Relaxed structures: PbO2

The amount of Ge in PbO2 was varied, by putting it in place of one Pb atom in cells of 48, 24 and 12 atoms. In each cell the atoms and the lattice relaxed.

PbO2 (Pa-3), relaxed in r2SCAN+rVV10+SOC (our DFT code):
{"group": "Pa-3", "cell": {"a": 5.344}, "sites": [["O", "8c", 0.1621, 0.6621, 0.8379], ["Pb", "4a", 0, 0, 0]]}

Ge substituting for Pb in PbO2 (Pa-3), 6.25% Ge, relaxed in r2SCAN (our DFT code):
{"group": "R-3", "cell": {"a": 14.984, "c": 9.302}, "sites": [["Ge", "3a", 0, 0, 0], ["O", "6c", 0, 0, 0.3536], ["O", "18f", 0.0038, 0.5, 0.6614], ["O", "18f", 0.0209, 0.7292, 0.2226], ["O", "18f", 0.021, 0.1209, 0.8946], ["O", "18f", 0.0263, 0.2196, 0.2265], ["O", "18f", 0.0527, 0.8512, 0.456], ["Pb", "9e", 0, 0.5, 0], ["Pb", "18f", 0.0019, 0.7566, 0.9958], ["Pb", "18f", 0.076, 0.1661, 0.6721]]}

Ge substituting for Pb in PbO2 (Pa-3), 6.25% Ge, relaxed in PBEsol (our DFT code):
{"group": "R-3", "cell": {"a": 15.003, "c": 9.322}, "sites": [["Ge", "3a", 0, 0, 0], ["O", "6c", 0, 0, 0.3546], ["O", "18f", 0.0043, 0.5002, 0.6625], ["O", "18f", 0.019, 0.7311, 0.224], ["O", "18f", 0.0209, 0.121, 0.8952], ["O", "18f", 0.0254, 0.2193, 0.2281], ["O", "18f", 0.0525, 0.8495, 0.4587], ["Pb", "9e", 0, 0.5, 0], ["Pb", "18f", 0.0019, 0.7568, 0.9946], ["Pb", "18f", 0.0743, 0.1665, 0.6727]]}

Ge substituting for Pb in PbO2 (Pa-3), 6.25% Ge, relaxed in r2SCAN+rVV10+SOC (our DFT code):
{"group": "R-3", "cell": {"a": 14.92, "c": 9.263}, "sites": [["Ge", "3a", 0, 0, 0], ["O", "6c", 0, 0, 0.3543], ["O", "18f", 0.0039, 0.5, 0.6606], ["O", "18f", 0.0206, 0.1209, 0.8945], ["O", "18f", 0.0208, 0.7292, 0.2224], ["O", "18f", 0.0265, 0.2191, 0.2268], ["O", "18f", 0.0521, 0.85, 0.4572], ["Pb", "9e", 0, 0.5, 0], ["Pb", "18f", 0.0018, 0.7566, 0.9953], ["Pb", "18f", 0.0754, 0.1662, 0.6723]]}

Ge substituting for Pb in PbO2 (Pa-3), 6.25% Ge, relaxed in LDA (CP2K):
{"group": "R-3", "cell": {"a": 14.725, "c": 9.129}, "sites": [["Ge", "3a", 0, 0, 0], ["O", "6c", 0, 0, 0.3547], ["O", "18f", 0.0031, 0.5, 0.6587], ["O", "18f", 0.0195, 0.1219, 0.8937], ["O", "18f", 0.0224, 0.7277, 0.2222], ["O", "18f", 0.0276, 0.2192, 0.2249], ["O", "18f", 0.0518, 0.8501, 0.4555], ["Pb", "9e", 0, 0.5, 0], ["Pb", "18f", 0.0014, 0.7554, 0.9964], ["Pb", "18f", 0.0773, 0.166, 0.6711]]}

Ge substituting for Pb in PbO2 (Pa-3), 12.5% Ge, relaxed in r2SCAN (our DFT code):
{"group": "R-3", "cell": {"a": 7.428, "c": 18.542}, "sites": [["Ge", "3a", 0, 0, 0], ["O", "6c", 0, 0, 0.1795], ["O", "6c", 0, 0, 0.3316], ["O", "18f", 0.0415, 0.2447, 0.946], ["O", "18f", 0.0515, 0.4551, 0.1109], ["Pb", "3b", 0, 0, 0.5], ["Pb", "9d", 0, 0.5, 0.5], ["Pb", "9e", 0, 0.5, 0]]}

Ge substituting for Pb in PbO2 (Pa-3), 12.5% Ge, relaxed in PBEsol (our DFT code):
{"group": "R-3", "cell": {"a": 7.445, "c": 18.575}, "sites": [["Ge", "3a", 0, 0, 0], ["O", "6c", 0, 0, 0.1801], ["O", "6c", 0, 0, 0.3327], ["O", "18f", 0.0413, 0.2448, 0.946], ["O", "18f", 0.0497, 0.4566, 0.1113], ["Pb", "3b", 0, 0, 0.5], ["Pb", "9d", 0, 0.5, 0.5], ["Pb", "9e", 0, 0.5, 0]]}

Ge substituting for Pb in PbO2 (Pa-3), 12.5% Ge, relaxed in r2SCAN+rVV10+SOC (our DFT code):
{"group": "R-3", "cell": {"a": 7.399, "c": 18.462}, "sites": [["Ge", "3a", 0, 0, 0], ["O", "6c", 0, 0, 0.18], ["O", "6c", 0, 0, 0.3315], ["O", "18f", 0.0402, 0.2444, 0.9458], ["O", "18f", 0.0519, 0.4543, 0.1108], ["Pb", "3b", 0, 0, 0.5], ["Pb", "9d", 0, 0.5, 0.5], ["Pb", "9e", 0, 0.5, 0]]}

Ge substituting for Pb in PbO2 (Pa-3), 12.5% Ge, relaxed in LDA (CP2K):
{"group": "R-3", "cell": {"a": 7.299, "c": 18.222}, "sites": [["Ge", "3a", 0, 0, 0], ["O", "6c", 0, 0, 0.1799], ["O", "6c", 0, 0, 0.3305], ["O", "18f", 0.0389, 0.2463, 0.9457], ["O", "18f", 0.0533, 0.4525, 0.1108], ["Pb", "3b", 0, 0, 0.5], ["Pb", "9d", 0, 0.5, 0.5], ["Pb", "9e", 0, 0.5, 0]]}

Ge substituting for Pb in PbO2 (Pa-3), 25% Ge, relaxed in r2SCAN (our DFT code):
{"group": "R-3", "cell": {"a": 7.263, "c": 9.221}, "sites": [["Ge", "3a", 0, 0, 0], ["O", "6c", 0, 0, 0.3586], ["O", "18f", 0.0569, 0.806, 0.1075], ["Pb", "9e", 0, 0.5, 0]]}

Ge substituting for Pb in PbO2 (Pa-3), 25% Ge, relaxed in PBEsol (our DFT code):
{"group": "R-3", "cell": {"a": 7.28, "c": 9.243}, "sites": [["Ge", "3a", 0, 0, 0], ["O", "6c", 0, 0, 0.3592], ["O", "18f", 0.0579, 0.806, 0.1072], ["Pb", "9e", 0, 0.5, 0]]}

Ge substituting for Pb in PbO2 (Pa-3), 25% Ge, relaxed in LDA (VASP):
{"group": "R-3", "cell": {"a": 7.222, "c": 9.166}, "sites": [["Ge", "3a", 0, 0, 0], ["O", "6c", 0, 0, 0.3594], ["O", "18f", 0.0578, 0.8058, 0.1071], ["Pb", "9e", 0, 0.5, 0]]}

Ge substituting for Pb in PbO2 (Pa-3), 25% Ge, relaxed in r2SCAN+rVV10+SOC (our DFT code):
{"group": "R-3", "cell": {"a": 7.237, "c": 9.184}, "sites": [["Ge", "3a", 0, 0, 0], ["O", "6c", 0, 0, 0.359], ["O", "18f", 0.0556, 0.8049, 0.1078], ["Pb", "9e", 0, 0.5, 0]]}
